Relaxed crystal structures

CuP2 (P21/c), relaxed in PBE:
{"group": "P2_1/c", "cell": {"a": 5.811, "b": 4.83, "c": 7.55, "beta": 112.6}, "sites": [["Cu", "4e", 0.1473, 0.4629, 0.4194], ["P", "4e", 0.2452, 0.7777, 0.699], ["P", "4e", 0.4065, 0.116, 0.5804]]}

CuPN2 (P42/mmc), relaxed in PBE:
{"group": "P4_2/mmc", "cell": {"a": 2.767, "c": 11.317}, "sites": [["Cu", "2c", 0, 0.5, 0], ["P", "2e", 0, 0, 0.25], ["N", "4i", 0, 0.5, 0.167]]}

CuPN2 (P41), no spin, relaxed in PBE:
{"group": "P4_1", "cell": {"a": 5.061, "c": 6.961}, "sites": [["P", "4a", 0.2943, 0.8001, 0], ["N", "4a", 0.2314, 0.6178, 0.1933], ["N", "4a", 0.7282, 0.8857, 0.5623], ["Cu", "4a", 0.4389, 0.7574, 0.405]]}

NaPN2 (I-42d), relaxed in PBE:
{"group": "I-42d", "cell": {"a": 4.998, "c": 7.083}, "sites": [["Na", "4b", 0, 0, 0.5], ["P", "4a", 0, 0, 0], ["N", "8d", 0.1253, 0.25, 0.125]]}

CuBeP (F-43m), relaxed in PBE:
{"group": "F-43m", "cell": {"a": 5.35}, "sites": [["P", "4a", 0, 0, 0], ["Be", "4c", 0.25, 0.25, 0.25], ["Cu", "4d", 0.75, 0.75, 0.75]]}

NaBe4P3 (R-3m), relaxed in PBE:
{"group": "R-3m", "cell": {"a": 3.636, "c": 30.295}, "sites": [["Na", "3b", 0, 0, 0.5], ["P", "3a", 0, 0, 0], ["P", "6c", 0, 0, 0.2345], ["Be", "6c", 0, 0, 0.3033], ["Be", "6c", 0, 0, 0.0823]]}

NaBeP (P4/nmm), relaxed in PBE:
{"group": "P4/nmm", "origin": 2, "cell": {"a": 3.766, "c": 6.726}, "sites": [["Be", "2a", 0.75, 0.25, 0], ["P", "2c", 0.25, 0.25, 0.1866], ["Na", "2c", 0.25, 0.25, 0.6482]]}

Na2Be5P4 (P-4m2), relaxed in PBE:
{"group": "P-4m2", "cell": {"a": 3.67, "c": 11.907}, "sites": [["Be", "1a", 0, 0, 0], ["Be", "2e", 0, 0, 0.2165], ["Be", "2f", 0.5, 0.5, 0.2093], ["P", "2g", 0, 0.5, 0.106], ["P", "2g", 0, 0.5, 0.6806], ["Na", "2g", 0, 0.5, 0.4154]]}

MgCuP (Pnma), relaxed in PBE:
{"group": "Pnma", "cell": {"a": 6.536, "b": 3.853, "c": 7.142}, "sites": [["Mg", "4c", 0.0309, 0.25, 0.6795], ["Cu", "4c", 0.1273, 0.25, 0.0615], ["P", "4c", 0.254, 0.25, 0.3781]]}

Na4Be7P6 (C2), relaxed in PBE:
{"group": "C2", "cell": {"a": 5.281, "b": 18.561, "c": 5.281, "beta": 91.58}, "sites": [["Be", "2a", 0, 0.934, 0], ["Be", "2a", 0, 0.4315, 0], ["Be", "2b", 0, 0.9311, 0.5], ["Be", "2b", 0, 0.4332, 0.5], ["Be", "2a", 0, 0.5749, 0], ["Be", "2b", 0, 0.0749, 0.5], ["Be", "2b", 0, 0.5794, 0.5], ["P", "4c", 0.253, 0.0008, 0.2535], ["P", "4c", 0.2548, 0.1365, 0.745], ["P", "4c", 0.2483, 0.8661, 0.754], ["Na", "4c", 0.2417, 0.193, 0.2406], ["Na", "4c", 0.2462, 0.7999, 0.2557]]}

Na2CuBe3P3 (Imm2), relaxed in PBE:
{"group": "Imm2", "cell": {"a": 3.736, "b": 3.805, "c": 18.914}, "sites": [["P", "2a", 0, 0, 0.5], ["P", "2a", 0, 0, 0.1473], ["P", "2a", 0, 0, 0.8708], ["Cu", "2b", 0, 0.5, 0.0761], ["Be", "2b", 0, 0.5, 0.5844], ["Be", "2b", 0, 0.5, 0.9362], ["Be", "2b", 0, 0.5, 0.4349], ["Na", "2a", 0, 0, 0.7034], ["Na", "2a", 0, 0, 0.3082]]}
